Relaxed structures: ScZrN2

A uniaxial stress strained ScZrN2 along [110]. Positive strain is tensile. Indices refer to the conventional cell of the ordered crystal (P4/mmm). On the cubic axes of the simpler crystal in which Sc and Zr aren't told apart, [110] is of the type <100>. The atoms and the rest of the lattice relaxed, so that the only stress is the imposed one.

ScZrN2 (P4/mmm), relaxed in optPBE-vdW (VASP):
{"group": "P4/mmm", "cell": {"a": 3.23, "c": 4.557}, "sites": [["N", "1b", 0, 0, 0.5], ["N", "1c", 0.5, 0.5, 0], ["Sc", "1a", 0, 0, 0], ["Zr", "1d", 0.5, 0.5, 0.5]]}

ScZrN2 (P4/mmm), relaxed in optB88-vdW (VASP):
{"group": "P4/mmm", "cell": {"a": 3.219, "c": 4.541}, "sites": [["N", "1b", 0, 0, 0.5], ["N", "1c", 0.5, 0.5, 0], ["Sc", "1a", 0, 0, 0], ["Zr", "1d", 0.5, 0.5, 0.5]]}

ScZrN2 (P4/mmm), relaxed in LAK (VASP):
{"group": "P4/mmm", "cell": {"a": 3.242, "c": 4.574}, "sites": [["N", "1b", 0, 0, 0.5], ["N", "1c", 0.5, 0.5, 0], ["Sc", "1a", 0, 0, 0], ["Zr", "1d", 0.5, 0.5, 0.5]]}

ScZrN2 (P4/mmm), relaxed in HISS (our DFT code):
{"group": "P4/mmm", "cell": {"a": 3.191, "c": 4.517}, "sites": [["N", "1b", 0, 0, 0.5], ["N", "1c", 0.5, 0.5, 0], ["Sc", "1a", 0, 0, 0], ["Zr", "1d", 0.5, 0.5, 0.5]]}

ScZrN2 (P4/mmm), -0.5% uniaxial strain along [110], relaxed in r2SCAN (our DFT code):
{"group": "Cmmm", "cell": {"a": 4.52, "b": 4.547, "c": 4.537}, "sites": [["N", "2b", 0, 0.5, 0], ["N", "2d", 0, 0, 0.5], ["Sc", "2a", 0, 0, 0], ["Zr", "2c", 0, 0.5, 0.5]]}

ScZrN2 (P4/mmm), -0.5% uniaxial strain along [110], relaxed in PBEsol (our DFT code):
{"group": "Cmmm", "cell": {"a": 4.488, "b": 4.515, "c": 4.504}, "sites": [["N", "2b", 0, 0.5, 0], ["N", "2d", 0, 0, 0.5], ["Sc", "2a", 0, 0, 0], ["Zr", "2c", 0, 0.5, 0.5]]}

ScZrN2 (P4/mmm), -0.5% uniaxial strain along [110], relaxed in optPBE-vdW (VASP):
{"group": "Cmmm", "cell": {"a": 4.545, "b": 4.572, "c": 4.561}, "sites": [["N", "2b", 0, 0.5, 0], ["N", "2d", 0, 0, 0.5], ["Sc", "2a", 0, 0, 0], ["Zr", "2c", 0, 0.5, 0.5]]}

ScZrN2 (P4/mmm), -0.5% uniaxial strain along [110], relaxed in LAK (VASP):
{"group": "Cmmm", "cell": {"a": 4.561, "b": 4.589, "c": 4.579}, "sites": [["N", "2b", 0, 0.5, 0], ["N", "2d", 0, 0, 0.5], ["Sc", "2a", 0, 0, 0], ["Zr", "2c", 0, 0.5, 0.5]]}

ScZrN2 (P4/mmm), -0.5% uniaxial strain along [110], relaxed in HSE06 (our DFT code):
{"group": "Cmmm", "cell": {"a": 4.498, "b": 4.524, "c": 4.529}, "sites": [["N", "2b", 0, 0.5, 0], ["N", "2d", 0, 0, 0.5], ["Sc", "2a", 0, 0, 0], ["Zr", "2c", 0, 0.5, 0.5]]}

ScZrN2 (P4/mmm), -0.5% uniaxial strain along [110], relaxed in HISS (our DFT code):
{"group": "Cmmm", "cell": {"a": 4.49, "b": 4.517, "c": 4.522}, "sites": [["N", "2b", 0, 0.5, 0], ["N", "2d", 0, 0, 0.5], ["Sc", "2a", 0, 0, 0], ["Zr", "2c", 0, 0.5, 0.5]]}

ScZrN2 (P4/mmm), -1% uniaxial strain along [110], relaxed in r2SCAN (our DFT code):
{"group": "Cmmm", "cell": {"a": 4.497, "b": 4.551, "c": 4.541}, "sites": [["N", "2b", 0, 0.5, 0], ["N", "2d", 0, 0, 0.5], ["Sc", "2a", 0, 0, 0], ["Zr", "2c", 0, 0.5, 0.5]]}

ScZrN2 (P4/mmm), -1% uniaxial strain along [110], relaxed in PBEsol (our DFT code):
{"group": "Cmmm", "cell": {"a": 4.465, "b": 4.518, "c": 4.508}, "sites": [["N", "2b", 0, 0.5, 0], ["N", "2d", 0, 0, 0.5], ["Sc", "2a", 0, 0, 0], ["Zr", "2c", 0, 0.5, 0.5]]}

ScZrN2 (P4/mmm), -1% uniaxial strain along [110], relaxed in optPBE-vdW (VASP):
{"group": "Cmmm", "cell": {"a": 4.522, "b": 4.576, "c": 4.565}, "sites": [["N", "2b", 0, 0.5, 0], ["N", "2d", 0, 0, 0.5], ["Sc", "2a", 0, 0, 0], ["Zr", "2c", 0, 0.5, 0.5]]}

ScZrN2 (P4/mmm), -1% uniaxial strain along [110], relaxed in LAK (VASP):
{"group": "Cmmm", "cell": {"a": 4.539, "b": 4.593, "c": 4.583}, "sites": [["N", "2b", 0, 0.5, 0], ["N", "2d", 0, 0, 0.5], ["Sc", "2a", 0, 0, 0], ["Zr", "2c", 0, 0.5, 0.5]]}

ScZrN2 (P4/mmm), -1% uniaxial strain along [110], relaxed in HSE06 (our DFT code):
{"group": "Cmmm", "cell": {"a": 4.475, "b": 4.528, "c": 4.534}, "sites": [["N", "2b", 0, 0.5, 0], ["N", "2d", 0, 0, 0.5], ["Sc", "2a", 0, 0, 0], ["Zr", "2c", 0, 0.5, 0.5]]}

ScZrN2 (P4/mmm), -1% uniaxial strain along [110], relaxed in HISS (our DFT code):
{"group": "Cmmm", "cell": {"a": 4.468, "b": 4.521, "c": 4.526}, "sites": [["N", "2b", 0, 0.5, 0], ["N", "2d", 0, 0, 0.5], ["Sc", "2a", 0, 0, 0], ["Zr", "2c", 0, 0.5, 0.5]]}

ScZrN2 (P4/mmm), -1.5% uniaxial strain along [110], relaxed in r2SCAN (our DFT code):
{"group": "Cmmm", "cell": {"a": 4.475, "b": 4.555, "c": 4.545}, "sites": [["N", "2b", 0, 0.5, 0], ["N", "2d", 0, 0, 0.5], ["Sc", "2a", 0, 0, 0], ["Zr", "2c", 0, 0.5, 0.5]]}

ScZrN2 (P4/mmm), -1.5% uniaxial strain along [110], relaxed in PBEsol (our DFT code):
{"group": "Cmmm", "cell": {"a": 4.443, "b": 4.523, "c": 4.512}, "sites": [["N", "2b", 0, 0.5, 0], ["N", "2d", 0, 0, 0.5], ["Sc", "2a", 0, 0, 0], ["Zr", "2c", 0, 0.5, 0.5]]}

ScZrN2 (P4/mmm), -1.5% uniaxial strain along [110], relaxed in optPBE-vdW (VASP):
{"group": "Cmmm", "cell": {"a": 4.499, "b": 4.58, "c": 4.569}, "sites": [["N", "2b", 0, 0.5, 0], ["N", "2d", 0, 0, 0.5], ["Sc", "2a", 0, 0, 0], ["Zr", "2c", 0, 0.5, 0.5]]}

ScZrN2 (P4/mmm), -1.5% uniaxial strain along [110], relaxed in optB88-vdW (VASP):
{"group": "Cmmm", "cell": {"a": 4.484, "b": 4.565, "c": 4.553}, "sites": [["N", "2b", 0, 0.5, 0], ["N", "2d", 0, 0, 0.5], ["Sc", "2a", 0, 0, 0], ["Zr", "2c", 0, 0.5, 0.5]]}

ScZrN2 (P4/mmm), -1.5% uniaxial strain along [110], relaxed in LAK (VASP):
{"group": "Cmmm", "cell": {"a": 4.516, "b": 4.596, "c": 4.589}, "sites": [["N", "2b", 0, 0.5, 0], ["N", "2d", 0, 0, 0.5], ["Sc", "2a", 0, 0, 0], ["Zr", "2c", 0, 0.5, 0.5]]}

ScZrN2 (P4/mmm), -1.5% uniaxial strain along [110], relaxed in HSE06 (our DFT code):
{"group": "Cmmm", "cell": {"a": 4.453, "b": 4.532, "c": 4.538}, "sites": [["N", "2b", 0, 0.5, 0], ["N", "2d", 0, 0, 0.5], ["Sc", "2a", 0, 0, 0], ["Zr", "2c", 0, 0.5, 0.5]]}

ScZrN2 (P4/mmm), -1.5% uniaxial strain along [110], relaxed in HISS (our DFT code):
{"group": "Cmmm", "cell": {"a": 4.445, "b": 4.525, "c": 4.531}, "sites": [["N", "2b", 0, 0.5, 0], ["N", "2d", 0, 0, 0.5], ["Sc", "2a", 0, 0, 0], ["Zr", "2c", 0, 0.5, 0.5]]}

ScZrN2 (P4/mmm), -1.5% uniaxial strain along [110], other dimensions held, relaxed in r2SCAN (our DFT code):
{"group": "C2/m", "cell": {"a": 4.475, "b": 4.543, "c": 4.533, "beta": 90.02}, "sites": [["N", "2b", 0, 0.5, 0], ["N", "2c", 0, 0, 0.5], ["Sc", "2a", 0, 0, 0], ["Zr", "2d", 0, 0.5, 0.5]]}

ScZrN2 (P4/mmm), -1.5% uniaxial strain along [110], other dimensions held, relaxed in PBEsol (our DFT code):
{"group": "C2/m", "cell": {"a": 4.443, "b": 4.51, "c": 4.501, "beta": 90.02}, "sites": [["N", "2b", 0, 0.5, 0], ["N", "2c", 0, 0, 0.5], ["Sc", "2a", 0, 0, 0], ["Zr", "2d", 0, 0.5, 0.5]]}

ScZrN2 (P4/mmm), -1.5% uniaxial strain along [110], other dimensions held, relaxed in optPBE-vdW (VASP):
{"group": "Cmmm", "cell": {"a": 4.499, "b": 4.568, "c": 4.556}, "sites": [["N", "2b", 0, 0.5, 0], ["N", "2d", 0, 0, 0.5], ["Sc", "2a", 0, 0, 0], ["Zr", "2c", 0, 0.5, 0.5]]}

ScZrN2 (P4/mmm), -1.5% uniaxial strain along [110], other dimensions held, relaxed in LAK (VASP):
{"group": "C2/m", "cell": {"a": 4.516, "b": 4.584, "c": 4.574, "beta": 90.01}, "sites": [["N", "2b", 0, 0.5, 0], ["N", "2c", 0, 0, 0.5], ["Sc", "2a", 0, 0, 0], ["Zr", "2d", 0, 0.5, 0.5]]}

ScZrN2 (P4/mmm), -1.5% uniaxial strain along [110], other dimensions held, relaxed in HSE06 (our DFT code):
{"group": "C2/m", "cell": {"a": 4.453, "b": 4.52, "c": 4.525, "beta": 90.02}, "sites": [["N", "2b", 0, 0.5, 0], ["N", "2c", 0, 0, 0.5], ["Sc", "2a", 0, 0, 0], ["Zr", "2d", 0, 0.5, 0.5]]}

ScZrN2 (P4/mmm), -1.5% uniaxial strain along [110], other dimensions held, relaxed in HISS (our DFT code):
{"group": "C2/m", "cell": {"a": 4.445, "b": 4.513, "c": 4.517, "beta": 90.02}, "sites": [["N", "2b", 0, 0.5, 0], ["N", "2c", 0, 0, 0.5], ["Sc", "2a", 0, 0, 0], ["Zr", "2d", 0, 0.5, 0.5]]}
